Relaxed surfaces of Y2Mo3O12 (Pbcn)

Miller indices refer to the conventional cell with roughly a = 14.0 Å, b = 10.0 Å, c = 10.1 Å. A slab's termination, or an adsorbate's site, needn't be the most stable one. Unless it was free, the lattice is the bulk crystal's, which may come from another functional.

A (100) slab (12 Mo, 48 O and 8 Y atoms), relaxed in RPBE:
68
Lattice="10.1772 0 0 0 10.2526 0 0 0 29.2564" pbc="T T F"
O 3.288 0.401 7.663
O 6.89 5.528 7.663
O 3.663 2.992 8.85
O 6.515 8.118 8.85
O 5.834 0.931 8.915
O 4.343 6.057 8.915
Mo 4.041 1.223 8.958
Mo 6.136 6.349 8.958
Y 2.693 4.807 9.624
Y 7.484 9.934 9.624
O 8.924 1.422 9.844
O 0.787 3.514 9.821
O 1.253 6.549 9.844
O 9.39 8.64 9.821
O 3.39 0.593 10.521
O 6.788 5.719 10.521
Mo 9.903 2.526 10.848
Mo 0.274 7.653 10.848
O 3.224 4.623 11.739
O 6.953 9.749 11.739
O 8.821 3.589 11.78
O 1.357 8.715 11.78
O 0.74 1.584 11.973
O 9.437 6.71 11.973
Y 2.537 0.257 12.54
Y 7.64 5.384 12.54
O 5.746 4.167 13.096
O 4.432 9.293 13.096
Mo 3.988 3.937 13.215
Mo 6.189 9.063 13.215
O 3.586 2.207 13.303
O 6.591 7.334 13.303
O 3.371 4.794 14.639
O 8.459 4.794 14.617
O 1.718 9.921 14.617
O 6.807 9.921 14.639
O 8.675 2.207 15.954
Mo 9.077 3.937 16.042
O 1.503 7.334 15.954
Mo 1.101 9.063 16.042
O 0.657 4.167 16.16
O 9.52 9.293 16.16
Y 7.626 0.257 16.716
Y 2.551 5.384 16.716
O 5.828 1.584 17.283
O 4.349 6.71 17.283
O 3.732 3.589 17.476
O 8.312 4.623 17.517
O 6.445 8.715 17.476
O 1.865 9.749 17.517
Mo 4.814 2.526 18.408
Mo 5.363 7.653 18.408
O 8.478 0.593 18.735
O 1.699 5.719 18.735
O 3.835 1.422 19.412
O 5.876 3.514 19.436
O 6.342 6.549 19.412
O 4.301 8.64 19.436
Y 7.781 4.807 19.632
Y 2.396 9.934 19.632
O 0.746 0.931 20.342
Mo 9.13 1.223 20.298
O 9.431 6.057 20.342
Mo 1.048 6.349 20.298
O 8.751 2.992 20.406
O 1.426 8.118 20.406
O 8.376 0.401 21.593
O 1.801 5.528 21.593

A (100) slab with H added as an adsorbate (1 H, 12 Mo, 48 O and 8 Y atoms, net moment 1 μB), relaxed in RPBE with the first 50 atoms held:
69
Lattice="10.1772 0 0 0 10.2526 0 0 0 29.2564" pbc="T T F"
O 3.288 0.401 6.413
O 6.89 5.528 6.413
O 3.663 2.992 7.6
O 6.515 8.118 7.6
O 5.834 0.931 7.665
Mo 4.041 1.223 7.708
O 4.343 6.057 7.665
Mo 6.136 6.349 7.708
Y 2.693 4.807 8.374
Y 7.484 9.934 8.374
O 8.924 1.422 8.594
O 0.787 3.514 8.571
O 1.253 6.549 8.594
O 9.39 8.64 8.571
O 3.39 0.593 9.271
O 6.788 5.719 9.271
Mo 9.903 2.526 9.598
Mo 0.274 7.653 9.598
O 8.821 3.589 10.53
O 3.224 4.623 10.489
O 1.357 8.715 10.53
O 6.953 9.749 10.489
O 0.74 1.584 10.723
O 9.437 6.71 10.723
Y 2.537 0.257 11.29
Y 7.64 5.384 11.29
O 5.746 4.167 11.846
O 4.432 9.293 11.846
Mo 3.988 3.937 11.965
Mo 6.189 9.063 11.965
O 3.586 2.207 12.053
O 6.591 7.334 12.053
O 3.371 4.794 13.389
O 8.459 4.794 13.367
O 1.718 9.921 13.367
O 6.807 9.921 13.389
O 8.675 2.207 14.704
O 1.503 7.334 14.704
Mo 9.077 3.937 14.792
Mo 1.101 9.063 14.792
O 0.657 4.167 14.91
O 9.52 9.293 14.91
Y 7.626 0.257 15.466
Y 2.551 5.384 15.466
O 5.828 1.584 16.033
O 4.349 6.71 16.033
O 3.732 3.589 16.226
O 6.445 8.715 16.226
O 8.312 4.623 16.267
O 1.865 9.749 16.267
Mo 4.81 2.523 17.157
Mo 5.368 7.647 17.158
O 8.488 0.579 17.492
O 1.725 5.751 17.502
O 3.827 1.422 18.163
O 5.867 3.507 18.197
O 6.354 6.54 18.16
O 4.316 8.64 18.193
Y 7.767 4.779 18.371
Y 2.408 9.925 18.368
O 0.751 0.924 19.107
Mo 9.132 1.198 19.061
O 9.442 5.97 19.13
Mo 1.035 6.352 19.063
O 8.73 2.961 19.184
O 1.473 8.111 19.172
O 8.39 0.358 20.355
O 1.849 5.524 20.582
H 1.702 5.947 21.45

A (100) slab with H added as an adsorbate (1 H, 12 Mo, 48 O and 8 Y atoms, net moment 1 μB), relaxed in RPBE with the first 50 atoms held:
69
Lattice="10.1772 0 0 0 10.2526 0 0 0 29.2564" pbc="T T F"
O 3.288 0.401 6.413
O 6.89 5.528 6.413
O 3.663 2.992 7.6
O 6.515 8.118 7.6
O 5.834 0.931 7.665
Mo 4.041 1.223 7.708
O 4.343 6.057 7.665
Mo 6.136 6.349 7.708
Y 2.693 4.807 8.374
Y 7.484 9.934 8.374
O 8.924 1.422 8.594
O 0.787 3.514 8.571
O 1.253 6.549 8.594
O 9.39 8.64 8.571
O 3.39 0.593 9.271
O 6.788 5.719 9.271
Mo 9.903 2.526 9.598
Mo 0.274 7.653 9.598
O 8.821 3.589 10.53
O 3.224 4.623 10.489
O 1.357 8.715 10.53
O 6.953 9.749 10.489
O 0.74 1.584 10.723
O 9.437 6.71 10.723
Y 2.537 0.257 11.29
Y 7.64 5.384 11.29
O 5.746 4.167 11.846
O 4.432 9.293 11.846
Mo 3.988 3.937 11.965
Mo 6.189 9.063 11.965
O 3.586 2.207 12.053
O 6.591 7.334 12.053
O 3.371 4.794 13.389
O 8.459 4.794 13.367
O 1.718 9.921 13.367
O 6.807 9.921 13.389
O 8.675 2.207 14.704
O 1.503 7.334 14.704
Mo 9.077 3.937 14.792
Mo 1.101 9.063 14.792
O 0.657 4.167 14.91
O 9.52 9.293 14.91
Y 7.626 0.257 15.466
Y 2.551 5.384 15.466
O 5.828 1.584 16.033
O 4.349 6.71 16.033
O 3.732 3.589 16.226
O 6.445 8.715 16.226
O 8.312 4.623 16.267
O 1.865 9.749 16.267
Mo 4.806 2.521 17.156
Mo 5.366 7.649 17.157
O 8.499 0.59 17.489
O 1.725 5.74 17.493
O 3.812 1.429 18.164
O 5.859 3.506 18.202
O 6.345 6.54 18.162
O 4.313 8.645 18.188
Y 7.758 4.783 18.367
Y 2.405 9.916 18.368
O 0.762 0.932 19.117
Mo 9.142 1.212 19.057
O 9.42 6.005 19.119
Mo 1.018 6.343 19.054
O 8.755 2.98 19.173
O 1.476 8.091 19.162
O 8.386 0.383 20.348
H 2.118 4.438 20.286
O 1.843 5.357 20.467

A (010) slab (24 Mo, 96 O and 16 Y atoms), relaxed in r2SCAN:
136
Lattice="10.1281 0 0 0 13.9813 0 0 0 36.8656" pbc="T T F"
O 6.703 1.058 7.607
O 8.489 12.923 7.607
O 9.158 5.011 7.875
O 6.034 8.971 7.875
Mo 7.596 0 8.593
Mo 9.119 5.086 9.555
Mo 6.073 8.895 9.555
O 8.765 0.975 9.651
O 6.427 13.006 9.651
O 7.429 4.88 10.14
O 9.732 6.698 10.085
O 5.46 7.283 10.085
O 7.763 9.101 10.14
O 0.024 3.785 10.234
O 5.04 10.196 10.234
Y 0.064 1.722 10.948
Y 5 12.259 10.948
Y 5.54 5.37 11.082
Y 9.652 8.611 11.082
O 4.766 3.303 11.414
O 0.298 10.678 11.414
O 4.481 0.432 11.543
O 0.583 13.549 11.543
O 2.187 2.077 11.813
O 2.877 11.904 11.813
O 3.61 6.03 12.111
O 1.454 7.951 12.111
Mo 3.902 1.957 12.185
Mo 1.162 12.024 12.185
O 9.084 2.078 12.8
O 6.108 11.904 12.8
O 6.595 5.946 12.915
O 8.597 8.035 12.915
Mo 2.532 6.991 13.114
O 4.189 1.979 13.938
Mo 7.596 6.991 13.93
O 0.875 12.002 13.938
O 1.581 5.909 14.145
O 3.483 8.072 14.145
Mo 8.94 2.027 14.557
Mo 6.253 11.954 14.557
O 8.626 5.993 14.937
O 6.566 7.989 14.937
O 7.259 2.317 14.985
O 7.933 11.664 14.985
O 9.443 0.446 15.141
O 5.749 13.535 15.141
O 9.986 3.257 15.26
O 5.206 10.724 15.26
Y 5.305 1.638 15.877
Y 0.385 5.311 15.948
Y 4.679 8.67 15.948
Y 9.887 12.343 15.877
O 4.923 3.733 16.526
O 0.141 10.248 16.526
O 4.39 6.556 16.675
O 0.674 7.425 16.675
O 2.245 4.681 17.018
O 2.819 9.301 17.018
O 3.58 0.981 17.147
O 1.484 13 17.147
Mo 3.958 4.976 17.319
Mo 1.106 9.006 17.319
O 6.614 1.045 17.663
O 8.578 12.937 17.663
O 9.328 4.943 17.815
O 5.864 9.039 17.815
Mo 2.532 0 18.18
Mo 7.596 0 18.686
O 4.264 4.943 19.05
O 0.8 9.039 19.05
O 1.55 1.045 19.202
O 3.514 12.937 19.202
Mo 9.022 4.976 19.546
Mo 6.17 9.006 19.546
O 8.644 0.981 19.719
O 6.548 13 19.719
O 7.309 4.681 19.848
O 7.883 9.301 19.848
O 9.454 6.556 20.191
O 5.738 7.425 20.191
O 9.987 3.733 20.339
O 5.205 10.248 20.339
Y 5.449 5.311 20.917
Y 9.743 8.67 20.917
Y 0.241 1.638 20.989
Y 4.823 12.343 20.989
O 4.922 3.257 21.605
O 0.142 10.724 21.605
O 4.379 0.446 21.724
O 0.685 13.535 21.724
O 2.195 2.317 21.881
O 3.562 5.993 21.929
O 1.502 7.989 21.929
O 2.869 11.664 21.881
Mo 3.875 2.027 22.308
Mo 1.189 11.954 22.308
O 6.645 5.909 22.721
O 8.547 8.072 22.721
O 9.253 1.979 22.928
Mo 2.532 6.991 22.936
O 5.939 12.002 22.928
Mo 7.596 6.991 23.752
O 1.531 5.946 23.95
O 3.533 8.035 23.95
O 4.02 2.078 24.066
O 1.044 11.904 24.066
Mo 8.967 1.957 24.681
Mo 6.226 12.024 24.681
O 8.674 6.03 24.755
O 6.518 7.951 24.755
O 7.251 2.077 25.053
O 7.941 11.904 25.053
O 9.545 0.432 25.323
O 5.647 13.549 25.323
O 9.83 3.303 25.452
O 5.362 10.678 25.452
Y 0.476 5.37 25.784
Y 4.588 8.611 25.784
Y 5.128 1.722 25.917
Y 10.064 12.259 25.917
O 5.088 3.785 26.632
O 10.104 10.196 26.632
O 2.365 4.88 26.726
O 2.699 9.101 26.726
O 4.668 6.698 26.78
O 0.396 7.283 26.78
O 3.701 0.975 27.214
O 1.363 13.006 27.214
Mo 4.055 5.086 27.31
Mo 1.009 8.895 27.31
Mo 2.532 0 28.272
O 4.094 5.011 28.991
O 0.97 8.971 28.991
O 1.639 1.058 29.258
O 3.425 12.923 29.258

A (211) slab (36 Mo, 144 O and 24 Y atoms), relaxed in r2SCAN with the first 112 atoms held:
204
Lattice="14.2466 0 0 -0.1536 19.9604 0 0 0 32.2472" pbc="T T F"
O 1.904 1.945 11.998
O 0.645 4.521 12.048
O 5.797 6.494 12.074
Mo 5.606 8.246 12.155
Mo 12.707 11.009 12.252
O 6.006 16.272 12.272
O 12.543 2.521 12.423
O 9.728 7.609 12.367
O 8.229 18.105 12.351
Mo 12.417 0.765 12.511
Mo 2.082 3.615 12.522
O 4.706 13.398 12.639
O 8.022 1.219 12.71
O 2.855 11.199 12.71
O 11.917 5.77 12.785
O 12.126 15.548 12.983
O 1.869 18.954 13.062
O 6.205 3.392 13.155
O 1.82 8.324 13.252
Mo 7.202 17.045 13.315
O 8.973 10.474 13.422
Mo 10.722 6.798 13.577
Mo 3.679 12.414 13.681
O 5.427 8.739 13.836
Mo 7.198 2.167 13.943
O 12.58 10.888 14.006
O 8.196 15.82 14.103
O 12.531 0.258 14.196
O 2.274 3.664 14.275
O 11.545 8.013 14.548
O 2.483 13.442 14.473
O 6.378 17.993 14.548
O 9.694 5.814 14.619
Mo 12.318 15.597 14.736
Mo 1.983 18.448 14.747
O 1.857 16.692 14.835
O 6.171 1.107 14.907
O 4.672 11.603 14.891
O 8.394 2.94 14.986
Mo 1.694 8.203 15.006
Mo 8.795 10.966 15.103
O 8.603 12.719 15.184
O 13.755 14.692 15.21
O 12.496 17.267 15.26
O 3.526 18.971 15.42
O 1.808 6.51 15.481
O 0.151 8.866 15.542
O 10.897 14.891 15.505
O 3.008 9.121 15.74
O 0.669 19.165 15.678
O 7.374 10.184 15.794
Y 5.197 9.653 15.895
Y 12.332 9.662 15.887
O 10.232 10.475 15.999
Y 1.609 14.788 16.025
Y 8.72 14.78 16.034
O 11.369 3.654 16.249
Y 5.591 19.301 16.222
Y 12.727 19.309 16.213
Y 2.157 4.475 16.352
Y 9.268 4.467 16.36
O -0.02 3.945 16.453
O 4.346 5.008 16.507
O 6.531 14.924 16.57
O 7.202 5.262 16.705
O 10.55 19.198 16.742
O 5.546 7.619 16.766
O 3.675 15.118 16.828
O 8.951 16.821 16.987
O 7.692 19.397 17.037
O 12.997 1.41 17.063
Mo 12.806 3.162 17.145
Mo 5.66 5.926 17.241
O 13.206 11.189 17.261
O 1.183 13.022 17.34
O 2.681 2.525 17.356
O 5.343 17.397 17.412
Mo 5.217 15.641 17.501
Mo 9.129 18.492 17.511
O 11.906 8.315 17.628
O 10.055 6.116 17.699
O 0.822 16.096 17.699
O 4.871 0.686 17.774
O 5.08 10.465 17.972
O 9.069 13.87 18.052
O 13.251 18.269 18.144
O 9.02 3.241 18.241
Mo 0.155 11.961 18.304
O 1.926 5.39 18.411
Mo 3.675 1.714 18.566
Mo 10.879 7.331 18.67
O 12.628 3.655 18.825
Mo -0.002 17.044 18.932
O 5.534 5.804 18.995
O 1.149 10.736 19.092
O 5.331 15.135 19.185
O 9.321 18.541 19.265
O 4.499 2.929 19.537
O 9.683 8.359 19.463
O 13.579 12.909 19.537
O 2.648 0.73 19.608
Mo 5.271 10.513 19.725
Mo 9.183 13.364 19.736
O 9.057 11.608 19.824
O 11.872 6.52 19.88
O 13.217 15.984 19.897
Mo 8.894 3.119 19.995
O 1.194 17.817 19.975
Mo 1.748 5.883 20.092
O 1.556 7.635 20.173
O 6.708 9.608 20.2
O 5.45 12.184 20.249
O 9.668 16.524 7.398
O 13.555 7.524 7.914
O 5.295 0.705 7.981
O 9.058 4.071 8.1
O 1.54 15.873 8.224
O 8.887 13.206 8.276
Mo 9.646 16.697 9.079
O -0.029 5.135 9.411
Mo 14.058 6.921 9.418
O 9.22 18.394 9.511
Mo 5.22 0.86 9.659
Mo 9.198 3.636 9.724
O 11.288 16.273 9.746
O 8.473 15.558 9.77
O 9.043 1.867 9.864
Mo 8.661 13.226 9.942
Mo 1.585 15.964 9.905
O 5.359 2.606 10.092
O 1.232 7.916 10.065
O 3.626 0.217 10.229
O 10.826 4.137 10.318
O 8.716 11.455 10.392
O 6.892 13.564 10.406
O 3.177 15.227 10.44
O 1.499 17.697 10.367
O 6.423 19.928 10.395
O 0.129 15.114 10.529
O 7.84 4.42 10.638
O 12.725 6.942 10.578
O 10.178 13.77 10.769
Y 12.165 14.749 10.942
Y 8.616 19.906 10.914
Y 5.25 14.718 11.004
Y 12.79 4.635 11.131
Y 1.538 19.776 11.108
Y 5.754 4.354 11.29
O 4.169 8.772 11.259
Y 1.994 9.367 11.403
Y 9.184 9.663 11.436
O 13.756 0.087 11.54
O 7.045 8.982 11.451
O 11.359 10.152 11.5
O 0.001 10.317 11.702
O 10.875 0.243 11.846
O 3.52 4.337 11.78
O 12.695 12.691 11.771
O 10.725 13.885 20.401
O 8.905 1.437 20.476
O 7.353 3.811 20.545
O 3.834 9.792 20.467
O 10.242 3.977 20.747
O 7.844 14.042 20.707
Y 12.417 4.465 20.811
Y 5.36 4.762 20.844
O 0.309 5.147 20.796
O 3.185 5.357 20.988
Y 1.599 9.774 20.957
Y 8.811 9.494 21.117
Y 5.662 14.313 21.139
Y 1.95 19.371 21.244
Y 12.831 14.183 21.333
Y 9.282 19.34 21.305
O 11.422 0.359 21.478
O 13.761 9.708 21.609
O 8.876 7.186 21.669
O 7.071 18.975 21.718
O 0.461 0.565 21.841
O 4.023 18.862 21.808
O 12.885 2.674 21.855
O 10.774 9.991 21.929
O 0.777 14.161 21.852
O 5.701 16.392 21.881
O 3.727 13.912 22.018
O 6.122 6.213 22.182
O 1.995 11.522 22.155
Mo 12.939 0.903 22.305
Mo 5.615 18.125 22.342
O 12.558 12.262 22.383
Mo 12.403 10.493 22.523
O 10.159 17.816 22.501
O 12.974 18.531 22.478
Mo 2.133 13.268 22.588
O 12.227 15.695 22.737
Mo 7.543 7.207 22.83
O 7.383 8.994 22.836
Mo 11.801 17.392 23.168
O 12.713 0.922 23.971
O 5.66 18.216 24.024
O 12.543 10.058 24.148
O 8.045 6.605 24.333
O 2.058 13.423 24.266
O 11.779 17.565 24.849

A (012) slab (36 Mo, 144 O and 24 Y atoms), relaxed in r2SCAN with the first 133 atoms held:
204
Lattice="13.9813 0 0 0 22.4529 0 0 0 32.4217" pbc="T T F"
O 6.531 6.297 12.02
Mo 6.991 10.219 11.975
O 2.3 11.39 12.17
O 8.157 8.929 12.259
O 6.143 19.549 12.322
Mo 8.995 2.881 12.421
O 8.941 14.602 12.362
O 13.134 2.618 12.502
O 3.701 6.063 12.486
Mo 2.004 19.64 12.581
Y 8.641 6.766 12.695
Y 12.331 17.978 12.688
O 0.46 18.8 12.665
O 11.682 11.07 12.802
O 10.28 17.108 12.845
O 8.157 21.518 12.947
O 8.941 4.559 12.96
O 1.95 8.659 13.015
O 1.167 14.153 13.027
O 3.29 18.563 13.13
O 4.691 2.148 13.173
Y 1.65 6.452 13.279
O 7.451 16.871 13.31
Y 5.34 17.694 13.287
Mo 8.995 16.031 13.394
O 10.691 7.155 13.488
O 6.143 10.6 13.473
Mo 2.004 10.337 13.553
O 1.95 21.069 13.613
O 1.167 4.29 13.716
O 13.134 16.122 13.653
O 9.29 1.828 13.805
Mo 0 2.999 14
O 13.521 6.921 13.955
Mo 0 14.69 14.235
O 0.46 10.768 14.279
O 4.691 15.861 14.429
O 12.814 13.4 14.518
O 0.847 1.567 14.582
O 12.031 19.074 14.621
Mo 11.977 7.352 14.681
O 3.29 10.534 14.746
Mo 4.986 1.658 14.841
O 7.838 7.09 14.762
O 6.531 0.818 14.924
Y 8.641 22.449 14.947
Y 12.331 11.237 14.955
O 9.29 15.541 15.062
O 10.691 21.579 15.105
O 12.814 3.536 15.207
O 12.031 9.03 15.219
O 5.041 13.13 15.275
O 5.824 18.625 15.287
O 3.701 0.581 15.39
O 2.3 6.619 15.432
Y 5.34 10.923 15.539
Y 1.65 22.165 15.547
O 13.521 21.342 15.57
O 10.28 11.626 15.748
O 0.847 15.071 15.733
Mo 11.977 20.502 15.654
Mo 4.986 14.808 15.813
O 5.041 3.087 15.873
O 7.838 20.593 15.913
O 5.824 8.761 15.976
O 11.682 6.3 16.065
O 7.451 11.392 16.215
Mo 6.991 7.47 16.259
O 6.531 15.239 16.539
Mo 6.991 19.161 16.494
O 2.3 20.332 16.689
O 6.143 6.038 16.841
O 8.157 17.871 16.778
O 8.941 1.092 16.881
Mo 8.995 11.823 16.941
O 13.134 11.561 17.021
O 3.701 15.005 17.006
Mo 2.004 6.129 17.1
Y 12.331 4.467 17.207
O 0.46 5.289 17.184
Y 8.641 15.708 17.215
O 11.682 20.012 17.322
O 10.28 3.598 17.364
O 1.167 0.643 17.547
O 8.157 8.007 17.467
O 8.941 13.501 17.479
O 1.95 17.601 17.535
O 3.29 5.052 17.649
O 4.691 11.09 17.692
O 7.451 3.361 17.83
Y 5.34 4.183 17.806
Y 1.65 15.394 17.799
Mo 8.995 2.52 17.913
O 10.691 16.097 18.008
O 6.143 19.542 17.992
O 1.95 7.558 18.133
Mo 2.004 19.279 18.073
O 13.134 2.611 18.172
O 1.167 13.232 18.236
O 9.29 10.771 18.325
Mo 0 11.941 18.519
O 13.521 15.863 18.475
Mo 0 1.18 18.754
O 0.46 19.71 18.799
O 4.691 2.35 18.949
O 12.814 22.342 19.038
O 12.031 5.563 19.141
O 0.847 10.509 19.101
Mo 11.977 16.294 19.201
O 7.838 16.032 19.281
O 3.29 19.476 19.266
O 6.531 9.76 19.444
Mo 4.986 10.6 19.36
Y 8.641 8.938 19.467
Y 12.331 20.179 19.475
O 9.29 2.031 19.581
O 10.691 8.069 19.624
O 12.814 12.478 19.727
O 12.031 17.973 19.739
O 5.824 5.114 19.807
O 5.041 22.072 19.794
O 3.701 9.523 19.909
O 2.3 15.561 19.952
O 13.521 7.832 20.089
Y 1.65 8.654 20.066
Y 5.34 19.865 20.059
Mo 11.977 6.991 20.173
Mo 4.986 1.298 20.332
O 0.847 1.56 20.252
O 10.28 20.568 20.268
O 7.838 7.082 20.432
O 5.041 12.029 20.392
O 5.824 17.703 20.495
O 2.133 2.258 7.639
O 13.019 15.969 8.135
O 1.859 22.016 8.42
O 4.642 15.786 8.752
O 1.11 17.831 8.816
O 10.586 20.268 8.822
Mo 1.878 1.273 8.984
Y 1.375 19.941 8.976
Mo 0.036 16.47 9.406
O 13.356 20.392 9.394
O 0.255 1.713 9.704
O 4.675 6.713 9.888
O 0.983 15.071 9.986
Mo 11.687 20.648 10.036
O 3.24 1.515 10.116
O 6.7 14.348 10.095
O 11.994 10.203 10.152
Mo 5.046 15.099 10.248
O 7.939 20.499 10.333
O 10.687 12.708 10.518
O 11.572 22.406 10.508
Y 8.621 13.435 10.622
Y 12.298 1.882 10.686
O 3.763 13.903 10.672
O 12.99 17.099 10.716
O 5.083 4.067 10.763
O 5.857 9.688 10.833
O 2.291 20.128 10.882
O 13.609 12.38 10.977
Y 5.23 1.921 11.124
Mo 11.994 11.597 11.121
Y 1.67 13.295 11.128
O 10.333 2.751 11.221
O 5.914 22.317 11.212
Mo 4.995 5.794 11.272
O 7.855 11.669 11.314
O 5.075 16.407 11.453
O 11.461 19.639 11.456
O 7.475 2.456 11.658
Mo 7.033 20.959 11.692
O 11.732 15.201 20.55
Mo 6.883 16.286 20.77
O 7.336 20.488 20.859
O 6.563 1.722 21.129
Mo 6.959 5.678 21.071
O 8.84 10.416 21.166
O 5.876 14.862 21.166
O 3.762 1.466 21.481
O 8.102 4.332 21.546
Mo 8.978 20.881 21.484
Y 8.501 2.222 21.582
Y 12.55 13.361 21.723
Mo 1.965 15.469 21.707
O 11.67 6.489 21.768
O 0.327 14.737 21.946
O 9.065 0.155 22.015
O 1.631 9.45 22.04
O 10.432 12.715 22.129
O 7.936 16.612 22.058
Y 5.064 13.162 22.227
O 1.939 17.054 22.324
O 6.056 6.151 22.42
Mo 8.908 11.713 22.395
O 0.195 11.976 22.38
O 7.293 12.557 22.461
O 3.31 14.564 22.475
O 3.229 11.814 22.66
O 9.286 19.932 22.84
Mo 1.639 11.03 22.93
O 9.101 10.963 23.894
O 1.479 10.729 24.583

A (111) slab (24 Mo, 96 O and 16 Y atoms), relaxed in r2SCAN with the first 86 atoms held:
136
Lattice="14.2466 0 0 7.0465 15.6911 0 0 0 31.2877" pbc="T T F"
Y 12.727 13.017 11.835
Y 19.838 13.011 11.846
O 9.728 0.701 11.909
O 8.973 3.752 11.999
O 12.844 15.241 11.986
O 16.73 6.901 12.051
O 12.58 4.33 12.42
O 13.755 8.32 12.353
O 10.55 13.08 12.372
O 1.82 1.66 12.52
O 10.897 8.602 12.569
O 7.692 13.362 12.588
O 5.427 2.239 12.942
O 18.964 14.781 12.89
O 4.672 5.29 13.032
O 8.603 6.441 12.955
Y 8.72 8.665 13.106
Y 15.855 8.671 13.095
Mo 10.722 0.316 13.314
Mo 9.129 12.655 13.326
Mo 8.795 4.753 13.435
O 8.951 10.904 13.36
O 6.531 8.973 13.567
O 5.343 11.585 13.58
O 11.545 1.777 13.848
O 17.921 9.238 13.751
O 13.251 12.644 13.997
Mo 1.694 2.103 14.222
Mo 5.217 9.949 14.222
O 7.374 4.232 14.339
O 15.068 10.443 14.266
O 10.232 4.573 14.441
O 14.398 2.902 14.52
O 3.008 3.206 14.627
Y 5.197 3.761 14.604
Y 12.332 3.766 14.593
O 16.741 15.406 14.615
O 15.429 7.414 14.903
O 9.321 13.258 14.973
Mo 14.245 11.734 15.134
O 1.808 0.649 15.211
O 9.069 8.445 15.308
O 13.206 5.651 15.411
O 15.441 12.798 15.876
O 5.331 10.004 15.98
O 5.546 2.109 16.077
Mo 14.402 6.715 16.154
O 5.08 5.19 16.315
O 13.217 11.035 16.385
O 11.906 3.043 16.673
Y 9.203 14.688 16.684
Y 16.315 14.682 16.694
O 11.393 15.242 16.661
O 18.415 13.876 16.847
O 14.249 15.546 16.768
O 7.027 14.217 16.948
O 13.579 8.006 17.022
Mo 5.66 0.654 17.066
Mo 9.183 8.5 17.066
O 15.396 5.804 17.291
O 10.055 0.98 17.44
O 10.726 9.211 17.537
O 9.057 6.863 17.708
O 7.869 9.476 17.72
O 5.45 7.544 17.928
Mo 19.852 13.695 17.853
Mo 10.879 2.441 17.974
Mo 5.271 5.794 17.962
Y 5.68 9.783 18.182
Y 12.791 9.778 18.193
O 1.926 0.519 18.345
O 5.797 12.008 18.333
O 9.728 13.158 18.256
O 9.683 3.668 18.398
O 6.708 5.087 18.7
O 17.75 9.846 18.718
O 5.534 1.097 18.767
O 3.85 5.369 18.916
O 14.892 10.129 18.935
O 16.066 14.118 18.867
O 11.917 11.547 19.236
O 1.556 3.207 19.302
O 19.674 14.696 19.289
O 11.872 2.057 19.379
Y 8.809 5.437 19.442
Y 15.92 5.432 19.452
O 19.962 15.654 7.653
O 16.247 11.612 9.032
Mo 13.054 0.114 9.33
O 0.412 0.849 9.699
O 11.605 1.014 9.928
O 11.172 3.714 9.988
O 12.117 8.614 9.996
O 12.932 5.953 10.137
O 20.14 14.149 10.056
O 14.257 3.473 10.235
Y 9.681 2.259 10.448
O 4.73 6.338 10.412
O 4.216 1.477 10.49
Y 1.9 2.33 10.466
O 7.168 1.742 10.637
Mo 12.752 4.361 10.655
Mo 16.229 11.76 10.717
O 2.886 4.199 10.936
O 14.82 12.804 11.179
O 17.837 12.407 11.255
O 16.036 10.148 11.426
Mo 5.673 1.268 11.482
Mo 3.693 5.685 11.589
Mo 12.338 9.088 11.602
O 12.458 10.891 11.579
O 16.189 7.558 19.708
Mo 16.309 9.36 19.686
Mo 10.708 12.764 19.698
Mo 1.68 1.49 19.806
O 12.611 8.3 19.861
O 10.81 6.042 20.033
O 13.827 5.645 20.109
O 11.515 14.249 20.352
Mo 12.418 6.688 20.571
Mo 15.895 14.088 20.632
O 14.432 1.015 20.651
Y 5.454 0.428 20.821
Y 11.92 0.499 20.84
O 3.138 1.28 20.798
O 9.67 12.111 20.875
O 14.39 14.976 21.053
O 8.507 4.3 21.232
O 15.715 12.496 21.15
O 16.53 9.834 21.292
O 17.475 14.734 21.3
O 9.995 1.744 21.36
O 6.941 1.909 21.589
Mo 8.547 2.643 21.957
O 12.4 6.836 22.255
O 8.685 2.794 23.634
